Relaxed surfaces of CoZr8Pd8Pb7Bi (R3m)

Miller indices refer to the conventional cell with roughly a = 9.2 Å, c = 22.4 Å. A slab's termination, or an adsorbate's site, needn't be the most stable one. Unless it was free, the lattice is the bulk crystal's, which may come from another functional.

A (01-12) slab (2 Bi, 2 Co, 14 Pb, 16 Pd and 16 Zr atoms, net moment 1.6 μB), relaxed in r2SCAN with the first 20 atoms held:
50
Lattice="9.1389 0 0 0 9.154 0 0 0 27.9392" pbc="T T F"
Zr 4.569 2.335 12.32
Zr 4.569 6.872 12.336
Pb 2.315 0.03 12.374
Pb 6.824 0.03 12.374
Zr 0 2.344 12.37
Pb 2.279 4.605 12.355
Pb 6.86 4.605 12.355
Zr 0 6.896 12.381
Pd 0 0.036 13.972
Pd 4.569 0.031 13.968
Pd 0 4.623 13.978
Pd 4.569 4.607 13.966
Zr 2.253 0.023 15.598
Zr 6.886 0.023 15.598
Pb 0 2.33 15.581
Bi 4.569 2.299 15.567
Zr 2.265 4.634 15.586
Zr 6.874 4.634 15.586
Pb 0 6.905 15.588
Pb 4.569 6.933 15.564
Pd 4.569 0.016 7.789
Pd 0 4.598 7.941
Pb 0 2.094 8.843
Pb 4.569 2.488 8.933
Pb 4.569 6.703 8.95
Bi 0 7.094 8.897
Zr 2.329 0.04 9.215
Zr 6.81 0.04 9.215
Zr 2.363 4.586 9.249
Zr 6.776 4.586 9.249
Co 0 0.099 10.792
Pd 2.277 2.301 10.751
Pd 6.862 2.301 10.751
Pd 2.277 6.902 10.756
Pd 6.862 6.902 10.756
Pd 2.296 2.336 17.172
Pd 6.843 2.336 17.172
Pd 2.294 6.901 17.184
Pd 6.845 6.901 17.184
Co 4.569 4.667 17.318
Zr 0 2.238 18.664
Zr 0 7.013 18.676
Zr 4.569 2.271 18.773
Zr 4.569 7.003 18.769
Pb 2.463 0.052 18.973
Pb 6.676 0.052 18.973
Pb 2.033 4.619 19.032
Pb 7.106 4.619 19.032
Pd 4.569 4.631 20.028
Pd 0 0.053 20.161

A (01-12) slab (2 Bi, 2 Co, 14 Pb, 16 Pd and 16 Zr atoms, net moment 1.7 μB), relaxed in r2SCAN with the first 25 atoms held:
50
Lattice="9.1389 0 0 0 9.154 0 0 0 26.3489" pbc="T T F"
Zr 0 2.28 10.739
Zr 0 6.897 10.723
Pb 2.291 0.013 10.759
Pb 6.848 0.013 10.759
Zr 4.569 2.304 10.784
Pb 2.254 4.592 10.777
Pb 6.885 4.592 10.777
Zr 4.569 6.906 10.773
Pd 0 0.015 12.369
Pd 4.569 0.031 12.381
Pd 0 4.593 12.371
Pd 4.569 4.598 12.375
Zr 2.304 0.042 13.99
Zr 6.834 0.042 13.99
Pb 0 2.341 13.968
Pb 4.569 2.313 13.991
Zr 2.317 4.585 14.001
Zr 6.822 4.585 14.001
Bi 0 6.861 13.97
Pb 4.569 6.892 13.984
Co 0 0.067 15.635
Pd 2.285 2.317 15.608
Pd 6.853 2.317 15.608
Pd 2.286 6.887 15.604
Pd 6.853 6.887 15.604
Pb 4.569 7.61 7.249
Pb 0 2.44 7.322
Pb 0 6.757 7.342
Bi 4.569 2.539 7.463
Zr 2.241 4.605 7.668
Zr 6.898 4.605 7.668
Zr 1.767 0.009 7.77
Zr 7.372 0.009 7.77
Co 4.569 5.26 8.289
Pd 2.255 2.301 9.19
Pd 6.884 2.301 9.19
Pd 2.32 6.869 9.161
Pd 6.819 6.869 9.161
Zr 4.569 2.35 17.175
Zr 0 2.366 17.209
Zr 0 6.875 17.22
Zr 4.569 6.859 17.157
Pb 2.319 0.027 17.323
Pb 6.82 0.027 17.323
Pb 2.274 4.606 17.31
Pb 6.865 4.606 17.31
Pd 0 0.025 18.642
Pd 4.569 0.045 18.71
Pd 0 4.639 18.734
Pd 4.569 4.599 18.685

A (0001) slab (2 Bi, 2 Co, 14 Pb, 16 Pd and 16 Zr atoms, net moment 3.7 μB), relaxed in r2SCAN with the first 24 atoms held:
50
Lattice="9.1389 0 0 -4.5695 7.9146 0 0 0 28.1547" pbc="T T F"
Pb 4.569 2.638 11.276
Pb 0 2.674 11.285
Pb -2.254 6.578 11.285
Pb 2.254 6.578 11.285
Pd 2.285 1.32 12.211
Pd 6.853 1.32 12.211
Pd 0 5.276 12.205
Pd 4.569 5.276 12.211
Zr 4.569 0.037 13.138
Zr 2.317 3.939 13.138
Zr 6.822 3.939 13.138
Zr 0 0 13.174
Pb 2.279 1.316 15.014
Pb 6.86 1.316 15.014
Bi 0 5.276 14.98
Pb 4.569 5.283 15.014
Pd 4.569 0.001 15.944
Pd 2.286 3.957 15.944
Pd 6.853 3.957 15.944
Pd 0 0 15.964
Zr 0 2.615 16.9
Zr 4.569 2.638 16.855
Zr -2.304 6.607 16.9
Zr 2.304 6.607 16.9
Bi 0 0 7.413
Pb -2.274 3.963 7.756
Pb 2.274 3.963 7.756
Pb 0 7.902 7.756
Pd 4.569 2.638 8.497
Pd 0 2.623 8.552
Pd -2.298 6.603 8.552
Pd 2.298 6.603 8.552
Zr 0 5.276 9.337
Zr 2.299 1.327 9.367
Zr 6.84 1.327 9.367
Zr 4.569 5.26 9.367
Co 0 0 10.221
Co 0 5.276 17.815
Pb 0 0 18.74
Pb 4.569 0.039 18.754
Pb 2.318 3.938 18.754
Pb 6.821 3.938 18.754
Pd 0 2.63 19.797
Pd 4.569 2.638 19.835
Pd -2.292 6.6 19.797
Pd 2.292 6.6 19.797
Zr 2.276 1.314 20.419
Zr 6.863 1.314 20.419
Zr 4.569 5.287 20.419
Zr 0 5.276 20.453

A (10-14) slab (3 Bi, 3 Co, 21 Pb, 24 Pd and 24 Zr atoms, net moment 3.5 μB), relaxed in r2SCAN with the first 25 atoms held:
75
Lattice="9.1389 0 0 0 12.9351 0 0 0 26.4876" pbc="T T F"
Co 0 0.048 12.133
Pb 2.315 1.657 12.091
Pb 6.824 1.657 12.091
Pd 0 3.255 12.094
Pd 4.569 3.25 12.089
Zr 2.253 4.881 12.077
Zr 6.886 4.881 12.077
Pb 2.291 8.106 12.09
Pb 6.848 8.106 12.09
Pd 0 9.716 12.088
Pd 4.569 9.729 12.104
Zr 2.304 11.337 12.112
Zr 6.834 11.337 12.112
Pd 2.285 0.025 14.383
Pd 6.853 0.025 14.383
Zr 4.569 1.608 14.397
Zr 0 1.659 14.405
Pb 0 4.869 14.385
Bi 4.569 4.855 14.353
Pd 2.284 6.489 14.376
Pd 6.855 6.489 14.376
Zr 0 8.092 14.357
Zr 4.569 8.136 14.38
Pb 0 11.32 14.411
Pb 4.569 11.344 14.383
Pb 2.327 1.479 7.237
Pb 6.812 1.479 7.237
Pb 2.272 7.951 7.2
Pb 6.866 7.951 7.2
Pd 0 3.214 7.618
Co 4.569 6.468 7.642
Pd 0 9.722 7.576
Pd 4.569 9.732 7.639
Zr 2.319 11.296 7.624
Zr 6.82 11.296 7.624
Pd 4.569 3.356 7.66
Zr 2.313 4.824 7.652
Zr 6.826 4.824 7.652
Zr 0 1.691 9.734
Zr 4.569 1.652 9.731
Zr 0 8.091 9.728
Pd 2.273 0.027 9.808
Pd 6.866 0.027 9.808
Pb 0 4.899 9.806
Pd 2.284 6.5 9.8
Pd 6.855 6.5 9.8
Zr 4.569 8.158 9.795
Bi 0 11.333 9.796
Pb 4.569 11.368 9.848
Pb 4.569 4.912 9.924
Pb 2.286 1.697 16.62
Pb 6.853 1.697 16.62
Pb 2.272 8.177 16.618
Pb 6.867 8.177 16.618
Pd 0 3.268 16.687
Pd 4.569 3.308 16.651
Zr 2.219 4.905 16.737
Zr 6.92 4.905 16.737
Pd 4.569 9.738 16.671
Pd 0 9.755 16.675
Zr 2.306 11.384 16.734
Zr 6.833 11.384 16.734
Co 4.569 6.419 16.841
Pd 2.277 0.062 18.818
Pd 6.862 0.062 18.818
Zr 4.569 1.544 18.757
Zr 0 1.626 18.804
Pd 2.286 6.544 18.81
Pd 6.853 6.544 18.81
Zr 0 8.016 18.805
Zr 4.569 8.106 18.897
Pb 0 4.738 19.24
Pb 4.569 4.751 19.236
Bi 0 11.21 19.159
Pb 4.569 11.243 19.209

A (11-20) slab (3 Bi, 3 Co, 21 Pb, 24 Pd and 24 Zr atoms, net moment 4.6 μB), relaxed in r2SCAN with the first 25 atoms held:
75
Lattice="9.154 0 0 0.0302 12.9351 0 0 0 26.4555" pbc="T T F"
Pb 4.575 1.617 12.107
Pb 9.154 1.636 12.071
Zr 4.604 4.848 12.121
Zr 9.147 4.86 12.133
Pd 2.295 6.462 12.102
Pd 6.879 6.466 12.102
Pb 4.592 8.103 12.132
Pb 9.167 8.085 12.095
Zr 0.042 11.315 12.082
Zr 4.585 11.327 12.069
Pd 2.317 12.934 12.101
Pd 6.887 12.93 12.1
Co 0.037 0.026 14.386
Zr 2.314 1.632 14.386
Zr 6.866 1.642 14.386
Pd 4.593 3.24 14.386
Pd 9.159 3.233 14.386
Pb 2.3 4.842 14.386
Pb 6.875 4.85 14.386
Zr 6.897 8.049 14.386
Zr 2.28 8.065 14.386
Pd 4.593 9.697 14.386
Pd 9.169 9.695 14.386
Pb 2.341 11.294 14.386
Bi 6.861 11.296 14.386
Pb 4.596 8.208 7.244
Pb 4.581 1.742 7.268
Pb 9.147 1.783 7.251
Pb 0.025 8.237 7.268
Zr 4.613 4.887 7.616
Zr 9.149 4.911 7.666
Pd 2.307 6.426 7.711
Pd 6.887 6.428 7.679
Zr 4.613 11.426 7.724
Zr 9.174 11.381 7.681
Pd 2.308 12.915 7.652
Pd 6.904 12.912 7.666
Zr 2.3 1.552 9.737
Co 4.631 6.625 9.687
Zr 6.85 1.576 9.752
Pd 4.58 3.224 9.815
Pd 9.151 3.205 9.807
Zr 2.259 8.091 9.779
Zr 6.956 8.081 9.768
Pd 0.033 9.723 9.814
Pd 4.601 9.659 9.821
Pb 2.324 11.271 9.85
Bi 2.281 4.778 9.87
Pb 6.885 4.791 9.865
Pb 6.884 11.266 9.862
Pb 4.573 1.571 16.622
Pb 4.592 8.038 16.567
Pb 0.007 1.617 16.674
Zr 4.597 4.797 16.684
Zr 9.154 4.837 16.739
Pd 2.3 6.438 16.681
Pd 6.878 6.444 16.675
Pb 9.168 8.046 16.655
Pd 2.308 12.914 16.669
Pd 6.904 12.918 16.651
Zr 0.046 11.283 16.753
Zr 4.584 11.281 16.773
Zr 2.304 1.617 18.823
Zr 6.851 1.641 18.813
Pd 4.583 3.214 18.823
Zr 6.906 8.145 18.834
Zr 2.307 8.17 18.826
Pd 4.601 9.593 18.839
Pd 9.148 3.202 18.887
Co 4.666 6.513 18.852
Pd 0.045 9.706 18.858
Bi 2.298 4.987 19.215
Pb 2.342 11.459 19.239
Pb 6.875 11.457 19.21
Pb 6.896 4.98 19.272
